Relaxed structures from a DFT study of one NH3 molecule in amorphous SiO2 of low density

They can include metastable forms, forms that only their symmetry keeps from distorting, and reference structures, such as a clean host or a free molecule. Many lattices were held, and may come from another functional. Learned potentials proposed many of the starting structures, and made any amorphous part.

A cell of the film with one added NH3 (3 H, 1 N, 72 O and 36 Si atoms), relaxed in r2SCAN+rVV10:
112
Lattice="12.6219 -0.3229 -0.1743 -0.3247 11.9577 0.0603 -0.176 0.0617 12.094" pbc="T T T"
O 9.425 7.769 0.011
Si 10.421 6.473 0.172
O 3.019 2.981 0.371
Si 8.999 9.183 0.706
O 4.291 0.303 0.784
O 9.672 5.182 0.785
O 8.887 0.637 1.001
O 4.89 4.696 1.044
Si 8.233 4.574 1.13
O 11.668 6.931 1.075
O -0.065 10.275 1.109
Si 1.342 11.07 1.121
Si 5.986 9.108 1.379
O 7.601 9.087 1.527
Si 3.679 3.759 1.624
O 8.396 3.097 1.756
O 2.61 10.274 1.803
O 10.075 9.539 1.852
O 1.417 0.42 2.024
O 5.331 7.819 2.103
O 5.316 10.407 2.092
Si 3.922 11.229 2.118
O 7.608 5.645 2.169
Si 11.599 9.774 2.25
Si 8.896 1.644 2.271
O 2.557 4.707 2.265
O 1.362 7.031 2.517
O 4.223 2.709 2.721
Si -0.208 7.378 2.666
O 10.404 1.793 2.87
O 12.215 8.543 3.076
O 11.669 11.068 3.213
Si 2.276 5.921 3.275
O 7.987 1.036 3.437
O 4.007 -0.022 3.481
Si 0.716 0.335 3.493
O 6.239 4.001 3.585
O 11.718 6.085 3.568
Si 7.123 5.321 3.661
Si 5.025 7.426 3.655
O 3.663 6.571 3.76
O 0.24 1.781 3.988
Si 5.182 2.892 4.024
Si 11.411 2.102 4.086
O 6.268 6.561 4.237
O 11.663 3.662 4.279
H 8.692 10.733 4.409
O 5.875 1.556 4.537
O 1.386 5.345 4.51
O 8.426 4.986 4.564
Si 12.401 5.049 4.587
O 4.908 8.744 4.553
O 1.364 11.592 4.634
Si 7.211 0.548 4.819
O 6.068 11.077 4.899
Si 2.929 11.839 4.988
N 8.518 11.356 5.199
H 9.682 -0.033 5.291
O 4.298 3.478 5.263
O 10.797 1.536 5.513
Si 5.088 9.991 5.551
O 3.608 10.616 5.8
O 3.285 1.181 5.88
H 8.38 10.777 6.027
Si 8.409 4.599 6.126
O 12.129 5.484 6.109
O 7.537 1.162 6.338
Si 3.929 2.521 6.519
O 9.673 3.695 6.528
O 7.087 3.753 6.505
Si 10.642 2.441 6.864
O 8.397 6.009 6.904
O 5.718 9.487 6.945
Si 6.847 2.322 7.248
O 12.082 3.08 7.245
O 5.245 2.155 7.417
O 2.862 3.295 7.445
Si 12.31 4.678 7.496
O 10.056 1.625 8.132
O 1.181 5.217 8.208
Si 7.758 6.463 8.309
O 7.473 8.06 8.306
Si 6.069 8.883 8.383
Si 2.554 4.45 8.529
O 11.191 5.216 8.505
O 3.732 5.546 8.582
O 6.343 5.715 8.563
O 7.592 2.333 8.699
O 4.905 7.876 8.904
Si 4.986 6.293 9.24
Si 9.074 2.137 9.344
O 8.796 6.014 9.444
O 6.233 10.087 9.442
Si 10.121 5.123 9.695
O 9.663 3.561 9.916
O 2.399 3.778 9.989
O 9.029 1.001 10.501
O 3.385 1.399 10.485
O 4.074 10.996 10.657
O 5.106 6.08 10.849
Si 3.375 2.933 10.941
O 4.904 3.488 10.861
O 10.845 5.917 10.903
Si 5.602 10.516 10.859
Si 3.469 0.084 11.394
O 6.52 11.721 11.463
Si 8.434 0.019 11.654
Si 5.481 4.754 11.707
O 8.779 10.477 11.727
O 1.623 11.509 11.712
O 7.075 4.594 11.93
O 5.546 9.242 11.874

A cell of the film with one added NH3 (3 H, 1 N, 72 O and 36 Si atoms), relaxed in r2SCAN+rVV10:
112
Lattice="12.6219 -0.3229 -0.1743 -0.3247 11.9577 0.0603 -0.176 0.0617 12.094" pbc="T T T"
O 9.518 7.799 -0.009
Si 10.421 6.437 0.116
N 1.758 8.716 0.13
O 2.846 3.159 0.444
Si 9.002 9.215 0.632
O 9.606 5.151 0.652
O 4.23 0.323 0.818
H 1.725 7.939 0.795
O 8.878 0.645 1.009
O 4.841 4.778 1.022
O 11.699 6.765 1.038
Si 8.217 4.514 1.13
Si 1.459 10.465 1.115
Si 5.968 9.228 1.337
O 7.568 9.035 1.358
O -0.063 9.868 1.358
Si 3.554 3.981 1.632
O 9.989 9.703 1.799
O 8.451 3.087 1.86
O 2.891 10.07 1.897
O 7.62 5.646 2.124
O 5.262 7.965 2.066
O 5.479 10.581 2.103
O 1.181 11.861 2.101
O 2.518 5.084 2.168
Si 3.988 11.253 2.151
Si 8.986 1.613 2.309
Si 11.466 9.618 2.388
Si 12.227 6.932 2.547
O 1.241 7.273 2.71
O 3.995 2.968 2.812
O 10.509 1.734 2.852
O 11.64 8.255 3.233
Si 2.259 6.157 3.337
O 11.699 5.716 3.437
O 11.73 10.83 3.399
Si 0.823 0.037 3.49
O 4.067 0.013 3.512
O 8.134 0.998 3.547
O 6.12 4.184 3.584
Si 7.106 5.435 3.628
Si 5.042 7.606 3.635
O 3.647 6.806 3.817
O 0.352 1.528 3.871
Si 5.046 3.107 4.032
Si 11.565 1.887 4.073
O 6.297 6.722 4.159
O 11.984 3.405 4.335
O 5.795 1.724 4.363
O 8.384 5.054 4.543
O 1.471 5.422 4.548
O 5.018 8.94 4.514
Si 7.059 0.785 4.731
Si -0.136 5.211 4.738
O 1.48 11.434 4.725
O 6.305 11.194 4.944
Si 3.006 11.865 5.026
O 4.286 3.6 5.373
O 10.899 1.403 5.496
Si 5.28 10.11 5.581
O 3.282 1.268 5.838
O 3.845 10.792 5.901
O 12.102 5.406 6.036
Si 8.449 4.603 6.087
O 7.552 1.26 6.216
O 9.686 3.61 6.367
O 7.103 3.802 6.499
Si 3.925 2.557 6.566
Si 10.659 2.362 6.785
O 8.494 5.981 6.928
O 5.871 9.485 6.935
Si 6.879 2.363 7.221
O 12.058 3.049 7.257
O 5.281 2.147 7.382
Si 12.277 4.649 7.45
O 2.875 3.266 7.554
O 10.043 1.596 8.074
O 1.153 5.227 8.151
Si 7.782 6.442 8.3
O 11.152 5.233 8.43
O 7.518 8.04 8.376
Si 6.127 8.893 8.401
O 6.339 5.711 8.456
Si 2.518 4.484 8.555
O 3.707 5.574 8.584
O 7.617 2.326 8.665
O 4.942 7.878 8.886
Si 5.01 6.284 9.19
Si 9.107 2.121 9.304
O 8.756 5.949 9.478
O 6.199 10.114 9.451
Si 10.125 5.105 9.656
O 9.711 3.536 9.872
O 2.301 3.889 10.039
O 9.05 1.026 10.496
O 3.046 1.447 10.636
O 4.056 11.214 10.588
O 10.873 5.917 10.839
O 5.18 6.013 10.788
Si 5.545 10.64 10.828
O 4.762 3.43 10.922
Si 3.191 2.987 11.025
O 6.518 11.791 11.442
Si 3.347 0.1 11.458
H 0.87 8.611 11.514
Si 8.437 0.049 11.641
O 8.759 10.5 11.645
Si 5.442 4.691 11.698
H 2.498 8.768 11.771
O 1.63 11.285 11.783
O 5.366 9.392 11.867
O 7.011 4.415 11.974

A cell of the film with one added NH3 (3 H, 1 N, 72 O and 36 Si atoms), relaxed in r2SCAN+rVV10:
112
Lattice="12.6219 -0.3229 -0.1743 -0.3247 11.9577 0.0603 -0.176 0.0617 12.094" pbc="T T T"
O 9.447 7.746 0.031
Si 10.429 6.439 0.206
O 2.978 3.038 0.376
O 4.299 0.293 0.744
Si 8.996 9.172 0.688
O 9.676 5.143 0.821
O 4.853 4.772 1.014
O 8.764 0.575 1.077
O 11.687 6.902 1.099
O -0.07 10.273 1.117
Si 1.335 11.067 1.115
Si 8.233 4.549 1.187
Si 5.968 9.089 1.368
O 7.58 9.06 1.468
Si 3.617 3.878 1.597
O 8.338 3.06 1.822
O 10.057 9.572 1.828
O 2.611 10.274 1.787
O 1.427 0.423 2.014
O 5.347 7.802 2.126
O 5.314 10.398 2.089
Si 3.927 11.224 2.079
O 2.518 4.862 2.216
O 7.658 5.64 2.235
Si 8.902 1.614 2.312
Si 11.571 9.796 2.251
O 1.378 7.159 2.609
O 10.452 1.8 2.749
O 4.121 2.855 2.743
Si -0.218 7.41 2.702
O 12.149 8.567 3.099
O 11.679 11.087 3.208
Si 2.287 6.014 3.315
O 4.021 0.014 3.424
Si 0.726 0.342 3.485
O 8.119 1.009 3.603
O 6.205 4.083 3.62
O 11.725 6.105 3.595
Si 7.187 5.337 3.739
Si 5.084 7.442 3.693
O 3.705 6.603 3.821
O 0.244 1.771 4.016
Si 11.388 2.104 4.033
Si 5.087 3.04 4.021
O 11.706 3.659 4.192
O 6.34 6.599 4.291
O 5.761 1.64 4.428
O 1.403 5.386 4.53
O 4.998 8.799 4.544
O 8.48 4.895 4.607
Si 12.405 5.04 4.585
O 1.398 11.593 4.62
Si 7.038 0.713 4.768
O 6.259 11.117 4.872
Si 2.968 11.879 4.94
O 4.266 3.563 5.316
O 10.677 1.555 5.377
Si 5.22 10.05 5.527
O 3.268 1.234 5.822
O 3.754 10.726 5.756
O 12.091 5.441 6.108
Si 8.55 4.461 6.172
O 7.488 1.12 6.286
Si 3.911 2.544 6.53
O 7.15 3.697 6.511
O 9.759 3.52 6.613
H 0.238 0.914 6.771
Si 10.797 2.165 6.911
O 8.521 5.893 6.934
O 5.793 9.549 6.936
H 11.246 11.619 7.098
N 12.046 0.546 7.214
Si 6.857 2.288 7.254
O 12.141 3.047 7.266
O 5.243 2.14 7.378
O 2.829 3.252 7.486
Si 12.284 4.644 7.497
H 12.389 0.53 8.175
O 10.012 1.574 8.232
O 1.171 5.232 8.187
O 7.509 8.013 8.232
Si 7.807 6.415 8.274
Si 6.121 8.857 8.341
Si 2.534 4.461 8.525
O 11.19 5.175 8.538
O 3.754 5.513 8.538
O 6.378 5.671 8.493
O 7.541 2.258 8.724
O 4.94 7.836 8.802
Si 5.025 6.258 9.168
Si 9.027 2.13 9.39
O 8.798 6.029 9.478
O 6.247 10.01 9.462
Si 10.106 5.107 9.718
O 9.596 3.563 9.95
O 2.389 3.817 10
O 3.334 1.424 10.492
O 8.969 1.037 10.595
O 4.057 11.012 10.594
O 5.158 6.065 10.781
Si 5.567 10.477 10.843
O 4.895 3.481 10.889
O 10.844 5.878 10.934
Si 3.353 2.96 10.954
Si 3.457 0.084 11.362
O 6.477 11.673 11.47
Si 8.38 0 11.694
Si 5.486 4.767 11.699
O 8.765 10.475 11.716
O 1.615 11.499 11.699
O 5.447 9.222 11.878
O 7.065 4.587 11.991

A cell of the film with one added NH3 (3 H, 1 N, 72 O and 36 Si atoms), relaxed in r2SCAN+rVV10:
112
Lattice="12.6219 -0.3229 -0.1743 -0.3247 11.9577 0.0603 -0.176 0.0617 12.094" pbc="T T T"
O 9.442 7.745 -0.002
Si 10.42 6.435 0.175
O 2.951 3.044 0.407
Si 8.996 9.172 0.656
O 4.271 0.298 0.767
O 9.662 5.128 0.758
O 8.845 0.601 1.032
O 4.9 4.701 1.022
O 11.652 6.887 1.097
Si 8.241 4.505 1.153
O -0.005 10.131 1.213
Si 1.375 10.962 1.168
Si 5.983 9.128 1.34
O 7.591 9.039 1.455
Si 3.607 3.895 1.61
O 10.06 9.616 1.774
O 2.684 10.22 1.837
O 8.408 3.053 1.858
O 1.448 0.333 2.039
O 2.555 4.962 2.148
O 7.619 5.622 2.147
O 5.289 7.862 2.07
O 5.382 10.457 2.073
Si 3.961 11.228 2.102
Si 8.942 1.585 2.318
Si 11.556 9.735 2.29
Si 12.346 7.034 2.544
O 1.32 7.168 2.59
O 4.044 2.881 2.793
O 10.463 1.72 2.861
O 11.979 8.468 3.173
O 11.701 11.021 3.247
Si 2.26 6.055 3.299
O 4.061 -0.002 3.46
Si 0.755 0.265 3.513
O 11.701 5.961 3.543
O 8.101 0.956 3.558
O 6.147 4.124 3.595
Si 5.035 7.503 3.638
Si 7.121 5.384 3.65
O 3.671 6.659 3.809
O 0.292 1.707 4.02
Si 5.058 3.064 4.033
Si 11.447 2.008 4.111
O 6.308 6.662 4.199
O 11.711 3.568 4.296
O 5.777 1.675 4.404
O 1.415 5.267 4.448
O 4.978 8.858 4.496
O 8.403 4.985 4.554
O 1.439 11.522 4.639
Si -0.185 5.292 4.739
Si 7.039 0.733 4.752
O 6.255 11.145 4.934
Si 2.989 11.869 4.97
O 4.284 3.574 5.361
H 1.782 8.995 5.436
O 10.816 1.462 5.522
Si 5.221 10.05 5.544
N 1.323 8.101 5.606
O 3.294 1.238 5.825
O 3.761 10.721 5.811
H 0.365 8.323 5.872
Si 8.436 4.586 6.114
O 12.145 5.421 6.084
O 7.543 1.204 6.234
H 1.763 7.697 6.433
O 9.677 3.639 6.493
O 7.098 3.763 6.511
Si 3.931 2.533 6.556
Si 10.65 2.381 6.848
O 8.46 5.991 6.902
O 5.792 9.464 6.922
Si 6.878 2.323 7.233
O 12.079 3.039 7.261
O 5.277 2.114 7.383
O 2.879 3.241 7.539
Si 12.31 4.637 7.481
O 10.064 1.592 8.136
O 1.189 5.206 8.175
Si 7.793 6.447 8.294
O 7.514 8.043 8.327
Si 6.114 8.873 8.375
O 11.201 5.2 8.492
O 6.366 5.699 8.493
Si 2.552 4.455 8.557
O 3.745 5.539 8.579
O 7.613 2.287 8.678
O 4.945 7.857 8.884
Si 5.026 6.269 9.209
Si 9.095 2.113 9.344
O 6.226 10.091 9.424
O 8.8 5.979 9.45
Si 10.137 5.101 9.691
O 9.676 3.54 9.905
O 2.364 3.839 10.034
O 9.033 1.012 10.532
O 3.218 1.41 10.535
O 4.067 11.07 10.594
O 5.192 6.015 10.808
Si 5.58 10.551 10.825
O 4.857 3.427 10.88
O 10.858 5.889 10.903
Si 3.3 2.945 10.982
Si 3.419 0.07 11.39
O 6.502 11.746 11.442
Si 8.417 0.014 11.658
Si 5.497 4.687 11.693
O 8.741 10.465 11.676
O 1.623 11.387 11.743
O 5.483 9.287 11.848
O 7.077 4.453 11.957

A cell of the film with one added NH3 (3 H, 1 N, 72 O and 36 Si atoms), relaxed in r2SCAN+rVV10:
112
Lattice="12.6219 -0.3229 -0.1743 -0.3247 11.9577 0.0603 -0.176 0.0617 12.094" pbc="T T T"
O 9.459 7.803 -0.068
Si 10.444 6.502 0.109
O 3.005 3.118 0.345
H 0.323 4.699 0.549
Si 9.029 9.228 0.609
O 4.308 0.361 0.714
O 9.698 5.192 0.707
O 8.879 0.662 0.983
H 11.606 3.702 1.025
O 4.988 4.735 0.955
O 11.676 6.962 1.025
Si 8.276 4.564 1.09
Si 1.41 11.026 1.111
O 0.031 10.196 1.151
Si 6.017 9.185 1.292
N -0.04 4.247 1.389
O 7.625 9.095 1.411
H 0.46 3.36 1.458
Si 3.699 3.938 1.55
O 10.104 9.649 1.724
O 8.453 3.115 1.796
O 2.719 10.284 1.778
O 1.481 0.398 1.984
O 5.315 7.921 2.021
O 5.417 10.517 2.018
Si 3.997 11.289 2.05
O 2.682 5.024 2.112
O 7.64 5.676 2.08
Si 11.603 9.78 2.237
Si 8.979 1.647 2.267
Si 12.364 7.067 2.474
O 1.348 7.218 2.546
O 4.113 2.904 2.72
O 10.505 1.788 2.799
O 12.046 8.515 3.107
Si 2.303 6.105 3.231
O 11.74 11.071 3.19
O 4.098 0.053 3.409
Si 0.792 0.317 3.463
O 8.146 1.031 3.514
O 6.197 4.159 3.535
O 11.706 6.038 3.508
Si 7.15 5.436 3.588
Si 5.061 7.573 3.593
O 3.671 6.774 3.783
O 0.325 1.766 3.955
Si 5.105 3.102 3.978
Si 11.483 2.065 4.06
O 6.318 6.7 4.138
O 11.74 3.62 4.275
O 5.817 1.719 4.37
O 1.444 5.386 4.412
O 5.043 8.929 4.446
O 8.436 5.054 4.492
O 1.478 11.584 4.586
Si 7.09 0.79 4.712
Si -0.167 5.351 4.675
Si 3.352 -0.036 4.862
O 6.323 11.199 4.887
O 4.314 3.628 5.288
O 10.846 1.511 5.466
Si 5.276 10.117 5.499
O 3.325 1.299 5.769
O 3.825 10.798 5.767
O 12.19 5.488 6.024
Si 8.471 4.65 6.051
O 7.587 1.269 6.194
O 9.706 3.695 6.427
O 7.131 3.828 6.447
Si 3.964 2.596 6.494
Si 10.681 2.439 6.788
O 8.5 6.052 6.844
O 5.847 9.527 6.875
Si 6.913 2.393 7.18
O 12.108 3.102 7.2
O 5.311 2.186 7.325
Si 12.342 4.701 7.419
O 2.913 3.313 7.473
O 10.094 1.655 8.079
O 1.213 5.259 8.139
Si 7.829 6.504 8.235
O 7.558 8.1 8.283
Si 6.16 8.934 8.328
O 11.225 5.255 8.43
O 6.398 5.76 8.421
Si 2.585 4.519 8.498
O 3.777 5.604 8.525
O 7.646 2.364 8.628
O 4.988 7.921 8.834
Si 5.063 6.331 9.145
Si 9.128 2.172 9.29
O 8.826 6.022 9.396
O 6.271 10.15 9.378
Si 10.168 5.154 9.631
O 9.72 3.591 9.863
O 2.408 3.895 9.976
O 9.063 1.069 10.478
O 3.262 1.467 10.479
O 4.104 11.122 10.546
O 5.24 6.067 10.743
O 4.908 3.478 10.806
O 10.89 5.942 10.846
Si 5.618 10.605 10.777
Si 3.351 3.003 10.916
Si 3.459 0.128 11.337
O 6.535 11.802 11.397
Si 8.45 0.073 11.609
Si 5.56 4.735 11.613
O 8.777 10.526 11.634
O 1.659 11.455 11.687
O 5.523 9.339 11.798
O 7.14 4.504 11.874

A cell of the film with one added NH3 (3 H, 1 N, 72 O and 36 Si atoms), relaxed in r2SCAN+rVV10:
112
Lattice="12.6219 -0.3229 -0.1743 -0.3247 11.9577 0.0603 -0.176 0.0617 12.094" pbc="T T T"
O 9.396 7.69 0.01
Si 10.356 6.367 0.175
O 2.868 2.985 0.433
Si 8.948 9.115 0.669
O 4.201 0.231 0.802
O 9.591 5.068 0.761
O 4.825 4.639 1.037
O 8.789 0.544 1.066
O 11.609 6.794 1.089
Si 8.185 4.428 1.183
Si 1.339 10.846 1.213
O -0.031 9.999 1.277
Si 5.935 9.083 1.362
O 7.541 8.975 1.465
Si 3.541 3.828 1.629
O 10.015 9.555 1.785
O 8.382 2.994 1.915
O 2.663 10.125 1.874
O 1.4 0.22 2.075
O 5.225 7.822 2.085
O 5.353 10.417 2.099
Si 3.918 11.164 2.14
O 2.481 4.898 2.172
O 7.558 5.554 2.165
Si 11.502 9.635 2.334
Si 8.901 1.518 2.36
Si 12.262 6.938 2.55
O 1.254 7.13 2.648
O 3.974 2.821 2.818
O 10.427 1.636 2.894
O 11.868 8.347 3.213
Si 2.212 6 3.31
O 11.658 10.914 3.293
O 4.009 -0.076 3.5
O 11.64 5.833 3.526
Si 0.713 0.156 3.554
O 8.059 0.899 3.602
O 6.067 4.076 3.617
Si 7.053 5.327 3.669
Si 4.981 7.467 3.657
O 3.606 6.632 3.82
O 0.25 1.6 4.054
Si 11.413 1.912 4.146
Si 4.99 3.003 4.06
O 6.246 6.614 4.207
O 11.719 3.466 4.326
O 5.723 1.62 4.42
O 1.372 5.294 4.513
O 4.927 8.817 4.517
O 8.328 4.934 4.582
Si 12.383 4.89 4.59
O 1.396 11.425 4.68
Si 6.983 0.678 4.785
O 6.213 11.087 4.964
Si 2.938 11.793 5.014
O 4.21 3.51 5.383
O 10.765 1.389 5.556
Si 5.18 9.995 5.582
O 3.225 1.177 5.848
O 3.733 10.677 5.869
Si 8.363 4.529 6.141
O 12.079 5.365 6.095
O 7.467 1.151 6.273
O 9.604 3.57 6.493
O 7.023 3.707 6.536
Si 3.848 2.478 6.585
Si 10.58 2.321 6.871
O 8.394 5.926 6.941
O 5.757 9.393 6.949
Si 6.798 2.273 7.266
O 12.002 2.99 7.288
O 5.196 2.068 7.415
Si 12.236 4.589 7.502
O 2.78 3.182 7.554
O 9.986 1.533 8.155
O 1.107 5.153 8.215
Si 7.707 6.384 8.326
O 7.464 7.987 8.373
Si 6.062 8.812 8.411
O 11.105 5.154 8.489
O 6.268 5.67 8.497
Si 2.478 4.403 8.582
O 3.702 5.442 8.574
O 7.538 2.237 8.71
O 4.882 7.818 8.931
Si 4.926 6.223 9.252
Si 9.023 2.055 9.367
O 6.173 10.043 9.45
O 8.705 5.898 9.489
Si 10.057 5.04 9.699
O 9.618 3.476 9.926
O 2.288 3.77 10.054
H 2.207 8.114 10.324
O 8.965 0.958 10.559
O 3.114 1.335 10.578
O 4.008 11.018 10.618
O 5.199 5.925 10.831
Si 5.522 10.501 10.848
O 4.778 3.339 10.913
O 10.796 5.829 10.903
N 2.574 7.323 10.852
Si 3.216 2.876 11.006
Si 3.349 -0.002 11.427
H 1.785 6.918 11.354
O 6.443 11.686 11.48
H 3.202 7.712 11.556
Si 8.359 -0.039 11.69
Si 5.441 4.595 11.714
O 8.688 10.414 11.697
O 1.572 11.271 11.782
O 5.41 9.235 11.874
O 7.011 4.322 12.004

A cell of the film with one added NH3 (3 H, 1 N, 72 O and 36 Si atoms), relaxed in r2SCAN+rVV10:
112
Lattice="12.0063 -0.0987 -0.417 -0.0958 12.1549 0.129 -0.4126 0.1279 12.502" pbc="T T T"
O 10.205 1.238 -0.194
H 4.804 1.151 -0.066
O 7.882 2.493 -0.126
Si 7.565 4.057 -0.052
O 1.948 4.311 0.012
Si 10.805 10.118 0.087
O 11.817 11.395 0.087
O 11.685 8.774 0.249
O 8.902 4.906 0.346
O 1.557 6.954 0.301
O 7.902 12.044 0.29
O 0.802 1.852 0.422
Si 0.628 3.47 0.481
Si 1.26 8.495 0.705
O 7.27 9.513 0.706
Si 7.163 7.903 0.772
O 6.44 4.266 1.1
O 9.712 10.326 1.265
Si 8.14 10.761 1.266
O 8.54 7.307 1.415
Si 9.121 5.819 1.683
O 5.89 7.505 1.697
O 0.246 3.947 1.96
O 10.675 5.897 2.088
O 1.769 8.652 2.232
Si 6.713 4.442 2.687
O 8.209 5.102 2.835
O 7.689 11.122 2.788
Si 0.005 5.184 2.962
O 1.268 6.184 3.035
Si 5.304 7.023 3.135
O 3.72 7.226 3.217
O 5.589 5.428 3.285
Si 2.145 7.521 3.333
O 6.69 2.976 3.36
O 8.536 1.087 4.012
O 11.784 4.418 3.992
Si 8.316 11.61 4.212
O 6.042 7.865 4.325
O 9.686 10.747 4.402
O 8.668 8.255 4.505
Si 7.497 2.233 4.551
O 11.317 8.619 4.717
O 1.808 8.056 4.819
Si 9.865 9.254 5.026
Si 7.353 7.589 5.233
O 8.29 3.386 5.335
Si 11.372 5.024 5.425
O 9.839 5.489 5.407
O 7.369 5.972 5.388
O 6.425 1.514 5.524
O 7.415 11.319 5.548
Si 8.435 4.877 5.903
Si 0.566 7.974 5.855
O 0.262 6.416 6.167
Si 6.511 0.102 6.319
O 4.992 11.509 6.431
O 11.483 3.864 6.517
O 9.742 9.366 6.641
O 7.38 8.209 6.75
O 2.503 12.075 7.168
O 0.945 8.647 7.274
O 3.375 9.581 7.293
O 8.288 4.742 7.514
Si 3.808 11.133 7.456
O 1.23 2.152 7.621
Si 8.794 8.438 7.555
O 6.997 0.443 7.839
O 9.526 7.008 7.797
O 10.706 1.667 7.868
Si -0.142 2.895 8.047
Si 1.768 0.721 8.169
Si 2.249 8.844 8.201
Si 8.83 5.792 8.613
O 2.833 7.421 8.743
O 0.347 12.02 8.728
Si 11.058 0.357 8.78
O 9.753 11.453 8.911
O 8.628 9.076 9.003
O 4.3 11.359 8.961
O 2.743 1.026 9.429
Si 6.95 0.345 9.465
O 0.059 3.663 9.454
O 9.879 5.024 9.534
O 7.688 6.455 9.523
O 1.914 9.728 9.539
O 5.121 6.601 9.775
Si 8.828 10.446 9.794
Si 11.309 4.564 10.044
O 7.319 10.993 9.986
Si 4.016 0.237 10.134
Si 3.662 7.166 10.115
O 5.57 0.829 10.157
O 11.389 0.846 10.287
O 8.088 1.233 10.262
Si 6.487 6.323 10.575
O 0.299 5.92 10.678
O 3.748 8.554 10.959
Si 2.689 9.792 10.985
O 6.519 4.78 11.095
O 2.92 6.073 11.051
O 9.561 10.186 11.202
O 3.418 11.192 11.284
H 3.908 2.458 11.396
O 11.066 3.859 11.485
N 3.745 1.488 11.674
Si 1.499 5.898 11.771
O 6.597 7.377 11.8
Si 11.274 0.864 11.887
Si 8.233 1.297 11.887
H 2.793 1.429 12.042
O 1.623 9.586 12.181

A cell of the film with one added NH3 (3 H, 1 N, 72 O and 36 Si atoms), relaxed in r2SCAN+rVV10:
112
Lattice="12.0063 -0.0987 -0.417 -0.0958 12.1549 0.129 -0.4126 0.1279 12.502" pbc="T T T"
O 10.224 1.237 -0.11
O 7.912 2.499 -0.004
Si 7.575 4.055 0.001
O 1.922 4.335 0.048
Si 10.802 10.116 0.026
O 11.823 11.385 0.073
O 11.703 8.775 0.163
O 1.642 6.993 0.304
O 7.92 12.039 0.265
O 8.894 4.944 0.373
O 0.786 1.87 0.482
Si 0.605 3.479 0.48
Si 1.279 8.523 0.694
O 7.236 9.515 0.672
Si 7.104 7.913 0.795
O 6.435 4.324 1.121
O 9.705 10.274 1.211
Si 8.142 10.748 1.213
O 8.471 7.327 1.459
Si 9.09 5.854 1.716
O 5.824 7.55 1.721
O 0.159 4.003 1.925
O 10.641 5.977 2.114
O 1.732 8.682 2.24
Si 6.697 4.47 2.711
O 7.713 11.129 2.733
O 8.202 5.111 2.874
Si -0.042 5.223 2.946
O 1.23 6.209 3.038
Si 5.26 7.045 3.158
O 5.57 5.454 3.308
O 3.676 7.241 3.252
Si 2.101 7.548 3.343
O 6.675 3.006 3.386
O 8.515 1.099 4.025
O 11.728 4.42 3.955
Si 8.319 11.612 4.155
O 6.008 7.874 4.348
O 9.692 10.761 4.374
O 8.642 8.271 4.52
Si 7.451 2.221 4.567
O 1.756 8.079 4.83
O 11.275 8.614 4.765
Si 9.831 9.281 5.038
Si 7.326 7.61 5.244
Si 11.391 4.973 5.423
O 7.379 5.991 5.402
O 7.377 11.251 5.436
O 6.365 1.454 5.491
O 8.173 3.362 5.453
O 9.848 5.39 5.518
Si 0.525 7.957 5.874
Si 8.397 4.873 5.952
O 0.248 6.389 6.147
O 4.933 11.422 6.251
Si 6.374 12.152 6.353
O 11.658 3.785 6.452
O 9.672 9.435 6.644
O 7.319 8.241 6.753
O 3.293 9.478 7.159
O 2.521 12.015 7.198
O 0.89 8.579 7.325
Si 3.795 11.003 7.299
O 8.221 4.806 7.573
Si 8.713 8.531 7.571
O 6.96 0.248 7.734
O 1.381 2.136 7.761
O 9.468 7.106 7.826
O 10.817 1.688 7.875
H 5.848 2.579 8.073
Si -0.015 2.899 8.069
Si 2.24 8.777 8.184
Si 1.852 0.665 8.251
H 7.436 2.942 8.259
Si 8.831 5.868 8.644
N 6.628 2.523 8.73
O 2.861 7.372 8.726
Si 11.108 0.383 8.82
O 4.431 11.108 8.779
O 0.413 12.015 8.828
O 9.791 11.506 8.881
O 8.486 9.213 8.985
Si 6.961 0.659 9.37
O 0.126 3.749 9.429
O 2.917 0.861 9.467
H 6.411 3.132 9.526
O 9.915 5.058 9.479
O 1.992 9.693 9.523
O 7.717 6.489 9.612
O 5.133 6.521 9.775
Si 8.775 10.585 9.771
Si 11.332 4.598 10.035
O 7.352 11.271 9.985
Si 4.076 12.071 10.033
Si 3.67 7.094 10.107
O 5.506 0.757 10.179
O 11.38 0.899 10.325
O 8.145 1.382 10.326
Si 6.485 6.293 10.617
O 0.283 5.971 10.727
O 2.914 6.007 11.026
O 3.759 8.47 10.97
Si 2.739 9.735 10.991
O 6.561 4.729 11.098
O 9.555 10.226 11.144
O 3.561 11.107 11.227
O 11.066 3.842 11.442
Si 1.509 5.903 11.793
Si 11.285 0.876 11.931
Si 8.261 1.32 11.941
O 6.526 7.327 11.851
O 1.675 9.62 12.191
